Relaxed point defects in SiBeCu2Te4 (Pmn21)

Each is one defect in a periodic cell, named by the atoms that it adds and removes. Nearby atoms may have rearranged, and its site needn't be the most stable one. Unless it was free, the lattice is the bulk crystal's, which may come from another functional.

One interstitial H atom (Be6Cu12HSi6Te24, charge +1), loosely relaxed in r2SCAN+rVV10:
49
Lattice="0 7.1635 -6.7951 8.1262 0 -6.7951 -8.1262 -7.1635 -6.7951" pbc="T T T"
Te 0.043 1.17 -17.855
Be -0.012 -1.098 -17.024
Cu 2.001 2.458 -16.933
Te -0.008 -1.199 -14.556
Te -4.06 -1.16 -14.459
Te 2.089 2.397 -14.409
Be -4.06 1.123 -13.705
Si -0.001 1.146 -13.659
Si -0.009 -6.017 -13.624
Cu -2.031 -2.359 -13.56
Cu 2.009 -2.371 -13.58
Be 4.081 1.111 -13.639
Cu 6.111 4.818 -13.545
Te -4.05 -5.935 -11.172
Te -4.143 1.199 -11.201
H -2.12 1.224 -11.16
Te 4.039 1.226 -11.175
Te 0.078 1.169 -11.071
Te -6.145 -2.364 -11.043
Te -1.978 -2.364 -11.022
Te 1.995 -2.34 -11.046
Te 1.988 4.838 -11.035
Te 6.139 4.784 -11.021
Cu -6.074 -4.769 -10.183
Cu -2.011 -4.795 -10.173
Si -4.073 -1.161 -10.19
Be 0.002 -1.105 -10.21
Si 4.057 -1.096 -10.19
Cu -2.017 2.431 -10.173
Cu 6.086 2.362 -10.194
Si 4.074 6.067 -10.216
Cu 2.08 2.456 -10.137
Te 0.001 -1.189 -7.757
Te -0.007 5.973 -7.761
Te -4.078 -1.164 -7.651
Te 6.045 2.4 -7.654
Te -6.059 -4.773 -7.649
Te -2.08 -4.743 -7.634
Te 4.062 -1.165 -7.646
Te -2.078 2.401 -7.636
Te 2.089 2.399 -7.614
Cu -2.027 -2.327 -6.777
Cu 2.016 -2.349 -6.77
Si 0.01 1.149 -6.823
Be 4.091 1.116 -6.84
Cu 2.024 4.831 -6.782
Te 0.014 1.19 -4.276
Te -1.989 -2.331 -4.246
Be -0.001 -1.068 -3.425

One interstitial H atom (Be6Cu12HSi6Te24, charge -1), loosely relaxed in r2SCAN+rVV10:
49
Lattice="0 7.1635 -6.7951 8.1262 0 -6.7951 -8.1262 -7.1635 -6.7951" pbc="T T T"
Te -0.043 1.165 -17.844
Be -0.041 -1.112 -17.024
Cu 1.977 2.427 -17.01
Te -0.063 -1.323 -14.599
Te 2.156 2.438 -14.479
Te -4.061 -1.196 -14.437
Te -1.933 2.256 -14.344
Cu 1.995 -2.46 -13.66
Be -3.933 1.1 -13.655
Be 4.09 1.14 -13.653
Si 0.03 -6.045 -13.6
Cu 6.047 4.799 -13.554
Cu -2.062 -2.421 -13.497
Si 0.577 0.797 -13.35
H 1.771 0.067 -12.767
Te -4.071 -5.981 -11.16
Te -4.14 1.196 -11.182
Te 4.01 1.251 -11.171
Te 1.921 -2.334 -11.082
Te -6.169 -2.382 -11.033
Te -2.025 -2.392 -10.97
Te 1.941 4.78 -11.013
Te 6.099 4.772 -11.029
Te -0.119 1.214 -10.93
Cu -6.095 -4.8 -10.187
Si -4.103 -1.115 -10.192
Be -0.048 -1.066 -10.168
Si 4 -1.093 -10.237
Cu 6.058 2.357 -10.163
Si 4.026 6.026 -10.19
Cu -2.081 -4.809 -10.066
Cu -2.179 2.412 -10.14
Cu 1.97 2.371 -10.125
Te -5.989 -4.872 -7.652
Te -0.056 -1.239 -7.709
Te 4.02 -1.163 -7.677
Te -0.039 5.94 -7.747
Te -4.086 -1.162 -7.648
Te -2.055 2.382 -7.608
Te 2.102 2.38 -7.594
Te 6.054 2.351 -7.623
Cu -2.092 -2.477 -6.774
Cu 1.996 -2.35 -6.753
Si 0.019 1.114 -6.812
Be 4.086 1.086 -6.823
Cu 2.012 4.823 -6.775
Te -0.015 1.155 -4.255
Te -2.055 -2.367 -4.225
Be -0.055 -1.11 -3.422
